Relaxed crystal structures

Ag2CdSnTe3S (P1), relaxed in r2SCAN:
{"group": "P1", "cell": {"a": 6.375, "b": 6.327, "c": 7.718, "alpha": 65.25, "beta": 65.56, "gamma": 90.61}, "sites": [["Ag", "1a", 0.009, 0.009, 0.018], ["Ag", "1a", 0.7964, 0.2316, 0.4688], ["Cd", "1a", 0.2463, 0.772, 0.484], ["Sn", "1a", 0.4898, 0.4836, 0.0017], ["S", "1a", 0.1528, 0.135, 0.2346], ["Te", "1a", 0.6245, 0.6077, 0.2535], ["Te", "1a", 0.38, 0.8811, 0.749], ["Te", "1a", 0.8724, 0.3647, 0.7464]]}
